Relaxed structures: Sc4AsTe4

One point defect at a time was put into Sc4AsTe4: Sc vacancy (next to 2 As and 4 Te); Te vacancy (5-fold site); Te vacancy (4-fold site). The perfect cell has 27 atoms. Its lattice was held, and the atoms relaxed.

A neutral Sc vacancy (next to 2 As and 4 Te) in Sc4AsTe4 (C2/m), 27-atom cell, relaxed in r2SCAN:
26
Lattice="6.7934 -6.087 -0.0071 6.7934 6.087 -0.0071 -5.0437 0 8.6766" pbc="T T T"
Sc 5.101 -4.002 0.812
Sc 5.101 4.002 0.812
Te 9.913 0 1.699
Te 3.115 -2.045 1.751
Te 3.115 2.045 1.751
Sc 7.917 -2.029 2.501
Sc 1.202 0 2.491
Sc 7.917 2.029 2.501
Te 6.143 -4.086 3.469
Te 6.159 0 3.456
Te 6.143 4.086 3.469
Te 2.396 -4.022 5.19
Te 2.389 0 5.22
Te 2.396 4.022 5.19
Sc 7.391 0 6.017
Sc 0.575 -2.011 6.209
Sc 0.575 2.011 6.209
Te 5.417 -2.012 6.942
Te 5.417 2.012 6.942
Te -1.368 0 6.951
Sc 3.496 -4.101 7.867
Sc 3.344 0 7.906
Sc 3.496 4.101 7.867
As 1.79 -2.106 8.644
As 1.79 2.106 8.644
As 8.533 0 8.659

A neutral Sc vacancy (next to 2 As and 4 Te) in Sc4AsTe4 (C2/m), 27-atom cell, relaxed in PBEsol:
26
Lattice="6.6769 -5.9822 -0.0004 6.6769 5.9822 -0.0004 -4.9489 0 8.5219" pbc="T T T"
Sc 4.994 -3.947 0.788
Sc 4.994 3.947 0.788
Te 9.754 0 1.722
Te 3.092 -1.983 1.751
Te 3.092 1.983 1.751
Sc 7.776 -2.006 2.47
Sc 1.152 0 2.461
Sc 7.776 2.006 2.47
Te 5.979 -4.014 3.448
Te 6.008 0 3.412
Te 5.979 4.014 3.448
Te 2.425 -3.955 5.07
Te 2.41 0 5.093
Te 2.425 3.955 5.07
Sc 7.294 0 5.929
Sc 0.593 -1.98 6.082
Sc 0.593 1.98 6.082
Te 5.316 -1.975 6.779
Te 5.316 1.975 6.779
Te -1.327 0 6.856
Sc 3.442 -4.015 7.747
Sc 3.442 4.015 7.747
Sc 3.327 0 7.77
As 1.736 -2.036 8.511
As 8.39 0 8.509
As 1.736 2.036 8.511

A neutral Te vacancy (5-fold site) in Sc4AsTe4 (C2/m), 27-atom cell, relaxed in r2SCAN:
26
Lattice="6.7934 -6.087 -0.0071 6.7934 6.087 -0.0071 -5.0437 0 8.6766" pbc="T T T"
As 13.571 -0.007 -0.006
As 6.777 2.036 0.001
Sc 5.116 -4.056 0.8
Sc 5.116 -0.002 0.8
Sc 5.118 4.058 0.805
Te 3.133 -2.029 1.738
Te 9.929 -0.019 1.691
Te 3.136 2.048 1.699
Sc 7.944 -2.029 2.497
Sc 1.161 0.006 2.51
Sc 7.954 2.023 2.503
Te 6.129 -4.046 3.51
Te 6.129 -0.012 3.51
Te 6.138 4.058 3.465
Te 2.437 -4.047 5.197
Te 2.437 -0.011 5.197
Te 2.398 4.058 5.176
Sc 7.429 0.014 6.138
Sc 0.635 2.015 6.145
Sc 0.594 -2.029 6.171
Te -1.382 0.037 6.934
Te 5.411 1.992 6.927
Sc 3.372 -4.126 7.892
Sc 3.372 0.068 7.892
Sc 3.419 4.058 7.865
As 1.774 -2.029 8.658

A neutral Te vacancy (5-fold site) in Sc4AsTe4 (C2/m), 27-atom cell, relaxed in PBEsol:
26
Lattice="6.6769 -5.9822 -0.0004 6.6769 5.9822 -0.0004 -4.9489 0 8.5219" pbc="T T T"
As 13.331 -0.012 0
As 6.654 2.006 0.001
Sc 5.009 -3.988 0.778
Sc 5.009 -0.001 0.778
Sc 5.021 3.988 0.823
Te 9.765 -0.012 1.714
Te 3.088 2.006 1.714
Te 3.094 -1.994 1.756
Sc 7.791 -1.994 2.468
Sc 1.122 -0.001 2.47
Sc 7.799 1.995 2.47
Te 5.972 -3.979 3.482
Te 5.972 -0.009 3.482
Te 5.975 3.988 3.453
Te 2.462 -3.969 5.071
Te 2.462 -0.019 5.071
Te 2.416 3.988 5.059
Sc 7.339 0.04 6.009
Sc 0.662 1.954 6.009
Sc 0.607 -1.994 6.064
Te -1.364 0.034 6.773
Te 5.312 1.96 6.772
Sc 3.387 3.988 7.743
Sc 3.331 -4.054 7.765
Sc 3.331 0.066 7.765
As 1.751 -1.994 8.513

A neutral Te vacancy (4-fold site) in Sc4AsTe4 (C2/m), 27-atom cell, relaxed in r2SCAN:
26
Lattice="6.7934 -6.087 -0.0071 6.7934 6.087 -0.0071 -5.0437 0 8.6766" pbc="T T T"
Sc 5.129 -4.06 0.802
Sc 5.145 0 0.762
Sc 5.129 4.06 0.802
Te 3.154 -2.02 1.763
Te 9.93 0 1.778
Te 3.154 2.02 1.763
Sc 1.15 0 2.277
Sc 7.928 -2.041 2.505
Sc 7.928 2.041 2.505
Te 6.219 -4.135 3.502
Te 6.124 0 3.47
Te 6.219 4.135 3.502
Te 2.399 -4.006 5.181
Te 2.399 4.006 5.181
Sc 7.404 0 6.125
Sc 0.504 -2.111 6.238
Sc 0.504 2.111 6.238
Te 5.366 -1.99 6.918
Te -1.384 0 6.913
Te 5.366 1.99 6.918
Sc 3.426 -4.055 7.863
Sc 3.426 4.055 7.863
Sc 3.449 0 7.991
As 8.511 0 8.6
As 1.754 -2.035 8.668
As 1.754 2.035 8.668

A neutral Te vacancy (4-fold site) in Sc4AsTe4 (C2/m), 27-atom cell, relaxed in PBEsol:
26
Lattice="6.6769 -5.9822 -0.0004 6.6769 5.9822 -0.0004 -4.9489 0 8.5219" pbc="T T T"
Sc 5.04 0 0.74
Sc 5.025 -3.992 0.776
Sc 5.025 3.992 0.776
Te 3.117 -1.986 1.775
Te 9.791 0 1.824
Te 3.117 1.986 1.775
Sc 1.121 0 2.258
Sc 7.781 -2.009 2.473
Sc 7.781 2.009 2.473
Te 5.979 0 3.435
Te 6.052 -4.059 3.468
Te 6.052 4.059 3.468
Te 2.421 -3.954 5.063
Te 2.421 3.954 5.063
Sc 7.296 0 6.018
Sc 0.508 -2.118 6.114
Sc 0.508 2.118 6.114
Te -1.347 0 6.746
Te 5.256 -1.945 6.762
Te 5.256 1.945 6.762
Sc 3.395 -3.991 7.741
Sc 3.395 3.991 7.741
Sc 3.444 0 7.905
As 1.736 -1.997 8.511
As 8.376 0 8.459
As 1.736 1.997 8.511
